Relaxed structures from a DFT study of Al(N(CH3)2)(CH3) adsorbed on Mo(321)

They can include metastable forms and reference structures, such as a clean host or a free molecule. Learned potentials proposed many of the starting structures, and made any amorphous part.

A slab (AlC3H9Mo66N), relaxed in rev-vdW-DF2 with the first 30 atoms held:
80
Lattice="9.9571 0 0 -1.9914 11.1768 0 0 0 25" pbc="T T F"
Mo 0 0 6
Mo 7.966 1.863 6
Mo 5.974 3.726 6
Mo 3.983 5.588 6
Mo 1.991 7.451 6
Mo 0 9.314 6
Mo 2.987 0.532 6.841
Mo 0.996 2.395 6.841
Mo 8.961 4.258 6.841
Mo 6.97 6.121 6.841
Mo 4.978 7.983 6.841
Mo 2.987 9.846 6.841
Mo 5.974 1.065 7.683
Mo 3.983 2.927 7.683
Mo 1.991 4.79 7.683
Mo 0 6.653 7.683
Mo 7.966 8.516 7.683
Mo 5.974 10.379 7.683
Mo 8.961 1.597 8.525
Mo 6.97 3.46 8.525
Mo 4.978 5.322 8.525
Mo 2.987 7.185 8.525
Mo 0.996 9.048 8.525
Mo -0.996 10.911 8.525
Mo 3.983 0.266 9.366
Mo 1.991 2.129 9.366
Mo 0 3.992 9.366
Mo 7.966 5.854 9.366
Mo 5.974 7.717 9.366
Mo 3.983 9.58 9.366
Mo 6.986 0.79 10.192
Mo 4.996 2.658 10.212
Mo 3.005 4.519 10.214
Mo 1.013 6.382 10.217
Mo -0.977 8.249 10.223
Mo 6.989 10.1 10.219
Mo 0.055 1.296 11.061
Mo 8.011 3.173 11.069
Mo 6.015 5.037 11.065
Mo 4.019 6.899 11.067
Mo 2.029 8.762 11.069
Mo 0.031 10.63 11.082
Mo 4.991 -0.001 11.869
Mo 3.027 1.849 11.909
Mo 1.034 3.688 11.916
Mo -0.96 5.566 11.902
Mo 7.01 7.424 11.906
Mo 5.006 9.3 11.91
Mo 7.96 0.526 12.712
Mo 5.98 2.378 12.754
Mo 3.989 4.253 12.771
Mo 2.002 6.117 12.765
Mo 0.028 7.97 12.786
Mo 8.002 9.817 12.818
Mo 8.917 2.943 13.479
Mo 6.923 4.812 13.485
Mo 4.93 6.664 13.487
Mo 2.975 8.551 13.479
Mo 1.038 10.397 13.479
Mo 1.023 1.069 13.593
Mo 4.05 1.582 14.231
Mo 1.998 3.474 14.229
Mo -0.038 5.301 14.209
Mo 7.935 7.148 14.242
Mo 5.974 8.967 14.274
Mo 4.039 10.947 14.302
Al 8.887 0.14 15.054
N 0.482 0.701 15.952
H -0.643 9.939 16.003
C 5.39 10.159 16.282
H -0.256 2.645 16.387
H 4.325 10.482 16.466
H 5.425 9.091 16.592
C -0.649 10.869 16.593
H 2.383 0.061 16.666
C 0.466 1.912 16.779
H 1.471 2.392 16.796
H 5.949 10.698 17.075
H -1.005 10.64 17.617
H 0.2 1.675 17.828

A slab (AlC3H9Mo66N), relaxed in rev-vdW-DF2 with the first 30 atoms held:
80
Lattice="9.9571 0 0 -1.9914 11.1768 0 0 0 25" pbc="T T F"
Mo 0 0 6
Mo 7.966 1.863 6
Mo 5.974 3.726 6
Mo 3.983 5.588 6
Mo 1.991 7.451 6
Mo 0 9.314 6
Mo 2.987 0.532 6.841
Mo 0.996 2.395 6.841
Mo 8.961 4.258 6.841
Mo 6.97 6.121 6.841
Mo 4.978 7.983 6.841
Mo 2.987 9.846 6.841
Mo 5.974 1.065 7.683
Mo 3.983 2.927 7.683
Mo 1.991 4.79 7.683
Mo 0 6.653 7.683
Mo 7.966 8.516 7.683
Mo 5.974 10.379 7.683
Mo 8.961 1.597 8.525
Mo 6.97 3.46 8.525
Mo 4.978 5.322 8.525
Mo 2.987 7.185 8.525
Mo 0.996 9.048 8.525
Mo -0.996 10.911 8.525
Mo 3.983 0.266 9.366
Mo 1.991 2.129 9.366
Mo 0 3.992 9.366
Mo 7.966 5.854 9.366
Mo 5.974 7.717 9.366
Mo 3.983 9.58 9.366
Mo 6.991 0.784 10.205
Mo 5 2.653 10.212
Mo 3.006 4.516 10.212
Mo 1.014 6.378 10.214
Mo -0.978 8.247 10.221
Mo 6.99 10.1 10.223
Mo 0.046 1.292 11.062
Mo 8.015 3.167 11.074
Mo 6.016 5.034 11.063
Mo 4.02 6.896 11.066
Mo 2.03 8.759 11.066
Mo 0.035 10.63 11.082
Mo 3.025 1.848 11.908
Mo 1.032 3.686 11.915
Mo -0.958 5.566 11.897
Mo 7.006 7.423 11.91
Mo 5.017 9.283 11.896
Mo 3.018 11.16 11.9
Mo 7.977 0.523 12.756
Mo 5.99 2.392 12.756
Mo 3.994 4.253 12.764
Mo 2.013 6.116 12.761
Mo 0.032 7.969 12.78
Mo 7.997 9.816 12.807
Mo 8.922 2.949 13.481
Mo 6.929 4.806 13.483
Mo 4.943 6.67 13.493
Mo 2.978 8.53 13.479
Mo 1.006 10.385 13.476
Mo 1.019 1.056 13.6
Mo 4.02 1.607 14.223
Mo 2.004 3.484 14.227
Mo -0.035 5.311 14.209
Mo 7.946 7.131 14.238
Mo 3.949 10.939 14.206
Mo 6.004 8.951 14.309
Al 8.939 0.059 15.138
N 0.566 0.784 15.902
H -0.448 10.076 16.009
H -0.299 2.681 16.317
H 5.496 9.011 16.531
H 2.512 0.276 16.608
C 6.26 9.824 16.558
C -0.501 11.027 16.564
C 0.484 2.009 16.701
H 1.454 2.563 16.683
H 7.127 9.432 17.111
H 5.771 10.593 17.188
H -0.827 10.816 17.602
H 0.267 1.78 17.763

A slab (AlC3H9Mo66N), relaxed in rev-vdW-DF2 with the first 30 atoms held:
80
Lattice="9.9571 0 0 -1.9914 11.1768 0 0 0 25" pbc="T T F"
Mo 0 0 6
Mo 7.966 1.863 6
Mo 5.974 3.726 6
Mo 3.983 5.588 6
Mo 1.991 7.451 6
Mo 0 9.314 6
Mo 2.987 0.532 6.841
Mo 0.996 2.395 6.841
Mo 8.961 4.258 6.841
Mo 6.97 6.121 6.841
Mo 4.978 7.983 6.841
Mo 2.987 9.846 6.841
Mo 5.974 1.065 7.683
Mo 3.983 2.927 7.683
Mo 1.991 4.79 7.683
Mo 0 6.653 7.683
Mo 7.966 8.516 7.683
Mo 5.974 10.379 7.683
Mo 8.961 1.597 8.525
Mo 6.97 3.46 8.525
Mo 4.978 5.322 8.525
Mo 2.987 7.185 8.525
Mo 0.996 9.048 8.525
Mo -0.996 10.911 8.525
Mo 3.983 0.266 9.366
Mo 1.991 2.129 9.366
Mo 0 3.992 9.366
Mo 7.966 5.854 9.366
Mo 5.974 7.717 9.366
Mo 3.983 9.58 9.366
Mo 6.989 0.794 10.203
Mo 5.004 2.656 10.219
Mo 3.008 4.522 10.214
Mo 1.013 6.379 10.217
Mo -0.986 8.243 10.222
Mo 6.99 10.102 10.217
Mo 0.037 1.301 11.062
Mo 8.011 3.167 11.073
Mo 6.019 5.039 11.073
Mo 4.021 6.894 11.066
Mo 2.019 8.755 11.061
Mo 0.041 10.613 11.072
Mo 4.985 9.296 11.84
Mo 3.04 1.852 11.891
Mo 1.032 3.699 11.909
Mo -0.963 5.568 11.917
Mo 6.996 7.442 11.923
Mo 3.02 11.167 11.901
Mo 7.966 0.511 12.758
Mo 5.998 2.394 12.764
Mo 4.007 4.242 12.767
Mo 2.017 6.106 12.774
Mo 0.021 7.961 12.785
Mo 7.972 9.829 12.8
Mo 0.99 1.063 13.488
Mo 8.939 2.936 13.505
Mo 6.953 4.822 13.488
Mo 4.959 6.693 13.494
Mo 2.981 8.54 13.462
Mo 0.971 10.389 13.489
Mo 3.965 1.577 14.214
Mo 1.967 3.42 14.222
Mo -0.01 5.297 14.237
Mo 3.975 10.908 14.22
Mo 8.007 7.13 14.282
Mo 5.954 9.005 14.285
Al 8.937 0.225 15.327
H -1.169 8.969 15.713
N 6.809 9.569 16.199
H 8.674 2.526 16.495
C 8.008 8.787 16.483
H 7.78 7.682 16.558
C 8.746 1.486 16.858
H 4.967 10.064 17.133
C 5.88 9.487 17.343
H 7.842 1.285 17.458
H 9.623 1.433 17.525
H 5.585 8.442 17.541
H -1.496 9.04 17.462
H 6.352 9.899 18.254

A slab (AlC3H9Mo66N), relaxed in rev-vdW-DF2 with the first 30 atoms held:
80
Lattice="9.9571 0 0 -1.9914 11.1768 0 0 0 25" pbc="T T F"
Mo 0 0 6
Mo 7.966 1.863 6
Mo 5.974 3.726 6
Mo 3.983 5.588 6
Mo 1.991 7.451 6
Mo 0 9.314 6
Mo 2.987 0.532 6.841
Mo 0.996 2.395 6.841
Mo 8.961 4.258 6.841
Mo 6.97 6.121 6.841
Mo 4.978 7.983 6.841
Mo 2.987 9.846 6.841
Mo 5.974 1.065 7.683
Mo 3.983 2.927 7.683
Mo 1.991 4.79 7.683
Mo 0 6.653 7.683
Mo 7.966 8.516 7.683
Mo 5.974 10.379 7.683
Mo 8.961 1.597 8.525
Mo 6.97 3.46 8.525
Mo 4.978 5.322 8.525
Mo 2.987 7.185 8.525
Mo 0.996 9.048 8.525
Mo -0.996 10.911 8.525
Mo 3.983 0.266 9.366
Mo 1.991 2.129 9.366
Mo 0 3.992 9.366
Mo 7.966 5.854 9.366
Mo 5.974 7.717 9.366
Mo 3.983 9.58 9.366
Mo 6.987 0.791 10.217
Mo 4.988 2.655 10.222
Mo 3.007 4.514 10.217
Mo 1.014 6.383 10.203
Mo -0.971 8.245 10.219
Mo 6.991 10.11 10.214
Mo 0.038 1.306 11.065
Mo 7.993 3.167 11.061
Mo 6.015 5.025 11.072
Mo 4.02 6.89 11.062
Mo 2.036 8.756 11.073
Mo 0.045 10.627 11.073
Mo 1.003 3.707 11.84
Mo 3.013 1.854 11.923
Mo -0.963 5.579 11.901
Mo 7.022 7.441 11.891
Mo 5.015 9.287 11.909
Mo 3.019 11.157 11.917
Mo 7.991 0.518 12.773
Mo 5.995 2.373 12.785
Mo 3.989 4.241 12.8
Mo 1.991 6.1 12.758
Mo 0.024 7.983 12.764
Mo 7.99 9.831 12.767
Mo 0.976 1.104 13.494
Mo 8.955 2.951 13.463
Mo 6.945 4.8 13.489
Mo 4.973 6.652 13.488
Mo 2.964 8.524 13.504
Mo 0.979 10.411 13.488
Mo -0.008 5.32 14.219
Mo 7.948 7.166 14.214
Mo 5.949 9.009 14.222
Mo 3.972 10.886 14.237
Mo 4.024 1.542 14.282
Mo 1.972 3.417 14.285
Al 2.963 5.813 15.327
H 4.806 3.384 15.715
N 2.826 3.982 16.2
C 4.025 3.2 16.484
H 2.711 8.117 16.499
H 3.797 2.095 16.555
C 2.769 7.075 16.858
H 0.985 4.48 17.135
C 1.896 3.901 17.343
H 1.857 6.879 17.447
H 1.599 2.855 17.54
H 4.476 3.45 17.464
H 3.639 7.009 17.533
H 2.369 4.309 18.256

A slab (AlC3H9Mo66N), relaxed in rev-vdW-DF2 with the first 30 atoms held:
80
Lattice="9.9571 0 0 -1.9914 11.1768 0 0 0 25" pbc="T T F"
Mo 0 0 6
Mo 7.966 1.863 6
Mo 5.974 3.726 6
Mo 3.983 5.588 6
Mo 1.991 7.451 6
Mo 0 9.314 6
Mo 2.987 0.532 6.841
Mo 0.996 2.395 6.841
Mo 8.961 4.258 6.841
Mo 6.97 6.121 6.841
Mo 4.978 7.983 6.841
Mo 2.987 9.846 6.841
Mo 5.974 1.065 7.683
Mo 3.983 2.927 7.683
Mo 1.991 4.79 7.683
Mo 0 6.653 7.683
Mo 7.966 8.516 7.683
Mo 5.974 10.379 7.683
Mo 8.961 1.597 8.525
Mo 6.97 3.46 8.525
Mo 4.978 5.322 8.525
Mo 2.987 7.185 8.525
Mo 0.996 9.048 8.525
Mo -0.996 10.911 8.525
Mo 3.983 0.266 9.366
Mo 1.991 2.129 9.366
Mo 0 3.992 9.366
Mo 7.966 5.854 9.366
Mo 5.974 7.717 9.366
Mo 3.983 9.58 9.366
Mo 6.99 0.791 10.211
Mo 4.997 2.656 10.213
Mo 3.004 4.521 10.223
Mo 1.016 6.375 10.226
Mo -0.971 8.239 10.205
Mo 6.993 10.105 10.211
Mo 0.04 1.309 11.063
Mo 8.003 3.172 11.064
Mo 6.012 5.031 11.066
Mo 4.021 6.896 11.079
Mo 2.042 8.745 11.077
Mo 0.048 10.617 11.074
Mo 3.024 1.842 11.901
Mo 1.03 3.699 11.908
Mo -0.959 5.559 11.886
Mo 7.001 7.435 11.894
Mo 5.016 9.299 11.91
Mo 3.023 11.156 11.908
Mo 7.983 0.53 12.761
Mo 5.999 2.389 12.763
Mo 4.012 4.243 12.781
Mo 2.016 6.088 12.827
Mo 0.012 7.971 12.766
Mo 7.979 9.839 12.758
Mo 0.955 1.083 13.484
Mo 8.929 2.953 13.496
Mo 6.962 4.803 13.475
Mo 4.984 6.652 13.479
Mo 3.012 8.513 13.55
Mo 0.953 10.406 13.486
Mo 3.947 1.575 14.218
Mo 1.97 3.4 14.244
Mo 7.942 7.204 14.201
Mo 5.998 9.056 14.219
Mo 3.994 10.945 14.217
Mo 0.033 5.233 14.311
Al 1.06 7.607 15.173
H 3.414 8.985 15.825
N 0.364 6.162 16.308
C 2.495 8.521 16.269
H 2.283 5.272 16.521
H 8.419 7.089 16.622
H 1.996 9.342 16.809
H 2.888 7.78 16.985
C 1.359 5.418 17.105
C -0.802 6.452 17.157
H 0.967 4.428 17.402
H 8.638 5.528 17.466
H 1.621 5.972 18.027
H -0.503 7.011 18.065
